Relaxed surfaces of Cu2ZnSiTe2S2 (P1)

Miller indices refer to the conventional cell with roughly a = 6.7 Å, b = 5.5 Å, c = 5.5 Å, alpha = 90.0°, beta = 112.8°, gamma = 65.8°. A slab's termination, or an adsorbate's site, needn't be the most stable one. Unless it was free, the lattice is the bulk crystal's, which may come from another functional.

A (011) slab (6 Cu, 6 S, 3 Si, 6 Te and 3 Zn atoms), relaxed in r2SCAN+rVV10 with the first 8 atoms held:
24
Lattice="6.6734 0 0 2.1672 6.46 0 0 0 24.4795" pbc="T T F"
Cu 6.746 4.682 11.065
Te 4.408 5.66 11.214
S 6.531 2.43 11.359
Zn 2.091 1.778 11.459
Si 5.475 1.77 13.114
S 3.445 2.462 13.238
Te 7.698 5.744 13.184
Cu 3.397 4.759 13.415
Te 6.322 2.391 6.762
S 4.183 5.646 7.478
Cu 1.545 1.33 7.88
Zn 6.253 4.595 7.918
Cu 5.789 1.673 9.189
Si 3.107 4.965 9.152
Te 3.271 2.46 9.268
S 7.761 5.724 9.284
Te 6.663 2.548 15.182
Cu 2.553 2.453 15.294
S 4.272 5.931 15.313
Zn 6.415 5.139 15.397
Si 2.922 4.606 16.269
Cu 5.254 1.196 16.756
S 7.89 5.54 17.183
Te 3.41 2.595 17.703

A (1-20) slab (12 Cu, 12 S, 6 Si, 12 Te and 6 Zn atoms), relaxed in r2SCAN+rVV10 with the first 16 atoms held:
48
Lattice="5.5554 0 0 -0.294 15.6031 0 0 0 24.3403" pbc="T T F"
Si 2.497 11.793 11.044
Te 3.995 5.877 11.121
S 3.79 13.506 11.141
Cu 2.247 7.739 11.185
Te 3.846 9.709 11.154
Zn 2.662 15.553 11.19
S 4.148 1.95 11.266
Cu 2.647 3.689 11.34
Si 5.42 2.003 13.001
S 1.157 3.716 13.098
Zn 0.03 5.764 13.146
Te 1.068 11.69 13.078
Cu 4.875 13.552 13.142
Te 0.92 15.523 13.111
S 1.221 7.764 13.223
Cu 5.276 9.502 13.297
Te 4.031 9.816 6.729
S 4.112 2.081 6.915
Te 4.116 13.777 6.955
S 4.218 5.994 7.299
Zn 3.214 4.008 7.734
Cu 2.93 7.829 7.81
Cu 2.901 11.767 7.815
Si 3.555 0.287 7.905
Zn 5.312 9.753 8.928
Cu 5.091 1.847 9.027
Si 5.418 6.049 9.06
Te 1.084 15.594 9.096
Te 1.164 3.852 9.216
S 1.145 7.762 9.173
S 1.235 11.708 9.295
Cu 5.146 13.299 9.27
Te 3.863 1.919 15.035
Si 2.484 7.829 15.044
S 3.779 9.59 14.967
Te 3.849 5.707 15.109
Cu 2.003 3.854 15.232
Zn 2.655 11.59 15.167
S 3.844 13.701 15.178
Cu 2.128 15.289 15.371
Si 0.216 13.9 16.154
Cu -0.088 9.694 16.347
Zn 0.31 2.043 16.631
Cu 0.299 5.558 16.63
Te 1.309 7.825 17.231
Te 1.011 11.776 17.197
S 0.829 15.555 17.294
S 1.361 3.791 17.374

A (-111) slab (8 Cu, 8 S, 4 Si, 8 Te and 4 Zn atoms), relaxed in r2SCAN+rVV10 with the first 10 atoms held:
32
Lattice="6.7964 0 0 0.1198 7.8754 0 0 0 26.7723" pbc="T T F"
Cu 6.82 3.662 12.38
Si 3.501 6.006 12.45
Zn 0.193 0.122 12.705
Cu 3.615 1.768 12.692
Te 2.387 3.952 13.304
Te 5.832 5.816 13.288
S 2.564 7.75 13.286
S 5.77 1.953 13.468
Cu 2.416 7.547 15.549
Si 5.773 2.016 15.619
S 0.838 2.411 6.979
Si 1.002 2.206 8.918
Cu 4.611 7.724 9.81
Zn 4.767 3.998 9.883
Cu 1.358 5.704 9.925
Te 3.328 1.973 10.018
Te 0.109 0.061 10.053
S 0.179 3.865 10.142
S 3.531 5.899 10.273
Zn 2.578 4.039 15.885
Cu 6.037 5.686 15.906
S 4.836 3.795 16.448
Te 1.32 1.83 16.452
Te 4.744 7.841 16.529
S 1.4 5.838 16.71
Cu 5.204 4.203 18.572
Cu 0.81 1.696 18.889
Si 1.466 5.812 18.911
Zn 5.322 7.285 18.95
S 0.588 7.58 19.799
Te 3.719 5.637 20.015
Te 0.396 3.835 20.073

A (-111) slab (12 Cu, 12 S, 6 Si, 12 Te and 6 Zn atoms), relaxed in r2SCAN+rVV10 with the first 16 atoms held:
48
Lattice="6.7964 0 0 0.1198 7.8754 0 0 0 33.1104" pbc="T T F"
S 5.77 1.953 13.468
Cu 2.416 7.547 15.549
Si 5.773 2.016 15.619
Zn 2.586 4.007 15.874
Cu 6.008 5.653 15.861
Te 1.308 1.826 16.457
S 4.837 3.76 16.455
Te 4.78 7.837 16.473
S 1.366 5.839 16.637
Cu 4.688 3.557 18.718
Si 1.369 5.902 18.788
Zn 4.858 0.017 19.043
Cu 1.484 1.663 19.03
Te 0.256 3.847 19.642
Te 3.701 5.711 19.626
S 0.433 7.645 19.624
S 0.742 2.633 6.974
Si 0.973 2.329 8.893
Te 3.36 2.031 9.847
Te 0.132 0.098 9.916
Zn 4.79 4.068 9.932
Cu 1.388 5.731 9.943
Cu 4.623 7.761 9.863
S 0.195 3.91 10.225
S 3.547 5.944 10.344
Zn 0.223 0.172 12.522
Cu 3.648 1.786 12.459
Cu 6.831 3.68 12.47
Si 3.527 6.038 12.529
Te 2.435 3.919 13.309
Te 5.899 5.878 13.321
S 2.581 7.825 13.276
S 3.621 1.855 19.787
Cu 0.231 7.401 21.884
Si 3.652 1.959 21.958
Zn 0.449 3.936 22.223
Cu 3.893 5.622 22.244
Te 5.988 1.723 22.782
S 2.705 3.726 22.795
Te 2.591 7.777 22.844
S 6.049 5.719 23.059
Cu 3.068 4.115 24.924
Cu 5.469 1.6 25.219
Zn 3.18 7.189 25.25
Si 6.122 5.714 25.26
S 5.233 7.484 26.127
Te 5.059 3.733 26.417
Te 1.583 5.559 26.356
